Relaxed surfaces of CoNiSn2O6 (R-3)

Miller indices refer to the conventional cell with roughly a = 5.3 Å, c = 28.3 Å. A slab's termination, or an adsorbate's site, needn't be the most stable one. Unless it was free, the lattice is the bulk crystal's, which may come from another functional.

A (0001) slab with OH added as an adsorbate (Co2HNi2O13Sn4, net moment 1 μB), relaxed in r2SCAN+U with the first 6 atoms held:
22
Lattice="5.2825 0 0 -2.6413 4.5748 0 0 0 22.8764" pbc="T T F"
Co 0.002 0.001 6.389
O -0.879 1.676 6.705
O 1.632 2.977 6.709
O -0.749 4.498 6.707
Sn 2.643 1.525 7.659
Sn 0.001 3.05 8.007
O 3.432 0.11 9.003
O 1.018 1.549 9.001
O 3.475 2.918 9
Ni -2.64 4.574 9.889
Ni 2.64 1.525 10.488
O -0.78 1.421 11.374
O 1.808 3.199 11.356
O -1.031 4.537 11.354
Sn 0.005 3.057 12.338
Sn -0.002 0.005 12.714
O 0.89 1.601 13.598
O -1.655 3.094 13.644
O 0.84 4.463 13.621
Co 2.678 1.527 14.262
O 3.479 1.562 15.88
H 3.864 2.439 16.024

A (0001) slab with OH added as an adsorbate (Co2HNi2O13Sn4, net moment 1 μB), relaxed in r2SCAN+U with the first 6 atoms held:
22
Lattice="5.2825 0 0 -2.6413 4.5748 0 0 0 22.8764" pbc="T T F"
Co 0.002 0.001 6.389
O -0.879 1.676 6.705
O 1.632 2.977 6.709
O -0.749 4.498 6.707
Sn 2.643 1.525 7.659
Sn 0.001 3.05 8.007
O 3.431 0.111 9
O 1.018 1.549 9
O 3.474 2.919 8.998
Ni -2.64 4.573 9.89
Ni 2.635 1.529 10.491
O -1.038 4.533 11.35
O -0.778 1.428 11.373
O 1.803 3.214 11.351
Sn 0.003 3.06 12.337
Sn -0.003 0.014 12.716
O 0.91 1.609 13.582
O -1.68 3.078 13.64
O 0.818 4.492 13.605
Co 2.69 1.542 14.247
O 3.34 1.548 15.878
H 3.67 2.423 16.123

A (0001) slab with OH added as an adsorbate (Co2HNi2O13Sn4, net moment 3 μB), relaxed in r2SCAN+U with the first 6 atoms held:
22
Lattice="5.2825 0 0 -2.6413 4.5748 0 0 0 22.8764" pbc="T T F"
Co 0.002 0.001 6.389
O -0.879 1.676 6.705
O 1.632 2.977 6.709
O -0.749 4.498 6.707
Sn 2.643 1.525 7.659
Sn 0.001 3.05 8.007
O 3.432 0.11 9.003
O 1.018 1.547 9
O 3.474 2.918 9.004
Ni 0.001 0.001 9.892
Ni 2.637 1.524 10.483
O -0.768 1.415 11.361
O 1.792 3.198 11.36
O -1.036 4.535 11.36
Sn -0.005 3.05 12.342
Sn 5.277 0 12.712
O 0.863 1.598 13.622
O -1.681 3.038 13.604
O 0.826 4.512 13.609
Co 2.627 1.525 14.332
O 2.872 1.631 16.084
H 3.761 1.835 16.4

A (0001) slab with OH added as an adsorbate (Co2HNi2O13Sn4, net moment 1 μB), relaxed in r2SCAN+U with the first 6 atoms held:
22
Lattice="5.2825 0 0 -2.6413 4.5748 0 0 0 22.8764" pbc="T T F"
Co 0.002 0.001 6.389
O -0.879 1.676 6.705
O 1.632 2.977 6.709
O -0.749 4.498 6.707
Sn 2.643 1.525 7.659
Sn 0.001 3.05 8.007
O 3.432 0.11 9.002
O 1.02 1.55 9
O 3.474 2.92 8.999
Ni 0.004 0.002 9.89
Ni 2.647 1.526 10.491
O -0.767 1.422 11.351
O 1.813 3.199 11.373
O -1.023 4.535 11.356
Sn 0.008 3.052 12.346
Sn 0.007 0.012 12.714
O 0.811 1.608 13.627
O -1.635 3.093 13.647
O 0.816 4.553 13.587
Co 2.652 1.565 14.265
O 2.39 2.22 15.931
H 3.081 2.87 16.124

A (0001) slab with OH added as an adsorbate (Co2HNi2O13Sn4, net moment 3 μB), relaxed in r2SCAN+U with the first 6 atoms held:
22
Lattice="5.2825 0 0 -2.6413 4.5748 0 0 0 22.8764" pbc="T T F"
Co 0.002 0.001 6.389
O -0.879 1.676 6.705
O 1.632 2.977 6.709
O -0.749 4.498 6.707
Sn 2.643 1.525 7.659
Sn 0.001 3.05 8.007
O 3.431 0.11 9.002
O 1.019 1.549 8.999
O 3.474 2.919 9.001
Ni 0.001 0.001 9.889
Ni 2.64 1.524 10.49
O -0.766 1.414 11.361
O 1.794 3.197 11.359
O -1.033 4.535 11.36
Sn -0.004 3.051 12.344
Sn 2.636 4.572 12.711
O 0.866 1.597 13.62
O -1.681 3.035 13.607
O 0.827 4.515 13.612
Co 2.625 1.525 14.34
O 2.815 1.635 16.1
H 3.683 1.86 16.451

A (0001) slab with O added as an adsorbate (Co2Ni2O13Sn4, net moment 2 μB), relaxed in r2SCAN+U with the first 6 atoms held:
21
Lattice="5.2825 0 0 -2.6413 4.5748 0 0 0 22.8764" pbc="T T F"
Co 0.002 0.001 6.389
O -0.879 1.676 6.705
O 1.632 2.977 6.709
O -0.749 4.498 6.707
Sn 2.643 1.525 7.659
Sn 0.001 3.05 8.007
O 3.43 0.11 9.003
O 1.02 1.549 9.001
O 3.474 2.919 8.999
Ni 0.001 0.002 9.888
Ni 2.64 1.524 10.49
O -0.767 1.422 11.353
O 1.803 3.205 11.356
O -1.034 4.527 11.361
Sn 0.005 3.052 12.341
Sn -0.003 0.007 12.71
O 0.856 1.603 13.602
O -1.705 3.009 13.612
O 0.818 4.526 13.596
Co 2.654 1.55 14.356
O 2.506 1.276 16.068

A (0001) slab with O added as an adsorbate (Co2Ni2O13Sn4, net moment 2 μB), relaxed in r2SCAN+U with the first 6 atoms held:
21
Lattice="5.2825 0 0 -2.6413 4.5748 0 0 0 22.8764" pbc="T T F"
Co 0.002 0.001 6.389
O -0.879 1.676 6.705
O 1.632 2.977 6.709
O -0.749 4.498 6.707
Sn 2.643 1.525 7.659
Sn 0.001 3.05 8.007
O 3.431 0.111 9.002
O 1.019 1.55 9.002
O 3.475 2.917 9.001
Ni -2.639 4.573 9.888
Ni 2.639 1.527 10.492
O -1.029 4.53 11.349
O -0.771 1.422 11.375
O 1.805 3.215 11.35
Sn 0.009 3.057 12.337
Sn 0.008 0.012 12.716
O 0.946 1.605 13.566
O -1.677 3.07 13.623
O 0.828 4.486 13.612
Co 2.704 1.526 14.261
O 3.462 1.486 15.751

A (0001) slab with O added as an adsorbate (Co2Ni2O13Sn4, net moment 2 μB), relaxed in r2SCAN+U with the first 6 atoms held:
21
Lattice="5.2825 0 0 -2.6413 4.5748 0 0 0 22.8764" pbc="T T F"
Co 0.002 0.001 6.389
O -0.879 1.676 6.705
O 1.632 2.977 6.709
O -0.749 4.498 6.707
Sn 2.643 1.525 7.659
Sn 0.001 3.05 8.007
O 3.431 0.109 9.003
O 1.019 1.549 9
O 3.474 2.918 8.999
Ni 2.641 4.573 9.888
Ni 2.639 1.521 10.49
O -0.769 1.407 11.357
O 1.792 3.197 11.355
O -1.034 4.525 11.361
Sn -0.003 3.041 12.341
Sn 2.633 4.566 12.711
O 0.871 1.594 13.603
O -1.687 3.027 13.605
O 0.812 4.526 13.608
Co 2.641 1.521 14.354
O 2.834 1.832 16.065

A (0001) slab with O added as an adsorbate (Co2Ni2O13Sn4), relaxed in r2SCAN+U with the first 6 atoms held:
21
Lattice="5.2825 0 0 -2.6413 4.5748 0 0 0 22.8764" pbc="T T F"
Co 0.002 0.001 6.389
O -0.879 1.676 6.705
O 1.632 2.977 6.709
O -0.749 4.498 6.707
Sn 2.643 1.525 7.659
Sn 0.001 3.05 8.007
O 3.431 0.111 9
O 1.02 1.549 9
O 3.475 2.921 9.001
Ni 0.001 0.004 9.89
Ni 2.643 1.528 10.494
O -0.766 1.414 11.356
O 1.797 3.203 11.355
O -1.024 4.544 11.374
Sn 0 3.05 12.344
Sn 0 0 12.718
O 0.8 1.618 13.632
O -1.703 2.998 13.587
O 0.852 4.483 13.632
Co 2.613 1.504 14.268
O 2.109 0.896 15.848

A (0001) slab with O added as an adsorbate (Co2Ni2O13Sn4, net moment 2 μB), relaxed in r2SCAN+U with the first 6 atoms held:
21
Lattice="5.2825 0 0 -2.6413 4.5748 0 0 0 22.8764" pbc="T T F"
Co 0.002 0.001 6.389
O -0.879 1.676 6.705
O 1.632 2.977 6.709
O -0.749 4.498 6.707
Sn 2.643 1.525 7.659
Sn 0.001 3.05 8.007
O 3.432 0.108 9.003
O 1.021 1.548 8.999
O 3.476 2.916 9
Ni -2.637 4.571 9.887
Ni 2.649 1.514 10.495
O -0.751 1.403 11.351
O 1.811 3.188 11.362
O -1.023 4.519 11.355
Sn 0.012 3.038 12.338
Sn -2.632 4.559 12.714
O 0.856 1.588 13.599
O -1.655 3.03 13.601
O 0.805 4.566 13.588
Co 2.649 1.531 14.345
O 2.328 2.166 15.79

A (0001) slab with O added as an adsorbate (Co2Ni2O13Sn4, net moment 4 μB), relaxed in r2SCAN+U with the first 6 atoms held:
21
Lattice="5.2825 0 0 -2.6413 4.5748 0 0 0 22.8764" pbc="T T F"
Co 0.002 0.001 6.389
O -0.879 1.676 6.705
O 1.632 2.977 6.709
O -0.749 4.498 6.707
Sn 2.643 1.525 7.659
Sn 0.001 3.05 8.007
O 3.432 0.11 9.001
O 1.019 1.549 9
O 3.475 2.918 9.003
Ni 0 0.002 9.893
Ni 2.641 1.523 10.484
O -0.769 1.407 11.361
O 1.796 3.195 11.362
O -1.026 4.537 11.361
Sn -0.005 3.046 12.345
Sn -2.636 4.567 12.713
O 0.833 1.605 13.63
O -1.672 3.043 13.617
O 0.846 4.496 13.631
Co 2.624 1.493 14.262
O 2.726 1.632 16.026

A (0001) slab with O2H added as an adsorbate (Co2HNi2O14Sn4, net moment 1 μB), relaxed in r2SCAN+U with the first 6 atoms held:
23
Lattice="5.2825 0 0 -2.6413 4.5748 0 0 0 22.8764" pbc="T T F"
Co 0.002 0.001 6.389
O -0.879 1.676 6.705
O 1.632 2.977 6.709
O -0.749 4.498 6.707
Sn 2.643 1.525 7.659
Sn 0.001 3.05 8.007
O 3.433 0.112 9
O 1.022 1.554 9.001
O 3.474 2.921 9.001
Ni 0.004 0.008 9.884
Ni 2.645 1.536 10.496
O -1.028 4.543 11.346
O -0.755 1.427 11.36
O 1.797 3.224 11.357
Sn 0.003 3.066 12.333
Sn 0.014 0.014 12.708
O 0.924 1.609 13.602
O -1.703 2.999 13.569
O 0.811 4.558 13.595
Co 2.656 1.494 14.349
O 2.325 0.747 15.981
O 3.711 1.173 15.978
H 3.717 2.002 16.491

A (0001) slab with O2H added as an adsorbate (Co2HNi2O14Sn4, net moment 3 μB), relaxed in r2SCAN+U with the first 6 atoms held:
23
Lattice="5.2825 0 0 -2.6413 4.5748 0 0 0 22.8764" pbc="T T F"
Co 0.002 0.001 6.389
O -0.879 1.676 6.705
O 1.632 2.977 6.709
O -0.749 4.498 6.707
Sn 2.643 1.525 7.659
Sn 0.001 3.05 8.007
O 3.432 0.109 9.001
O 1.019 1.548 9
O 3.475 2.919 9
Ni 0.002 0.001 9.89
Ni 2.641 1.523 10.487
O -0.774 1.413 11.364
O 1.804 3.196 11.363
O -1.025 4.535 11.362
Sn 0.002 3.048 12.346
Sn -2.638 4.573 12.713
O 0.828 1.604 13.623
O -1.669 3.059 13.632
O 0.835 4.497 13.626
Co 2.661 1.514 14.284
O 2.258 1.694 16.109
O 3.663 1.593 16.305
H -1.338 2.52 16.406

A (0001) slab with O2H added as an adsorbate (Co2HNi2O14Sn4, net moment 1 μB), relaxed in r2SCAN+U with the first 6 atoms held:
23
Lattice="5.2825 0 0 -2.6413 4.5748 0 0 0 22.8764" pbc="T T F"
Co 0.002 0.001 6.389
O -0.879 1.676 6.705
O 1.632 2.977 6.709
O -0.749 4.498 6.707
Sn 2.643 1.525 7.659
Sn 0.001 3.05 8.007
O 3.432 0.11 9.002
O 1.018 1.549 9
O 3.474 2.918 9.001
Ni 0.002 0 9.891
Ni 2.636 1.523 10.49
O -1.04 4.538 11.35
O -0.773 1.417 11.369
O 1.797 3.195 11.368
Sn -0.009 3.057 12.34
Sn 2.635 4.574 12.716
O 0.846 1.595 13.634
O -1.661 3.07 13.632
O 0.803 4.519 13.597
Co 2.611 1.516 14.29
O 2.28 1.931 15.998
H -1.226 2.613 15.956
O 3.685 1.717 16.075
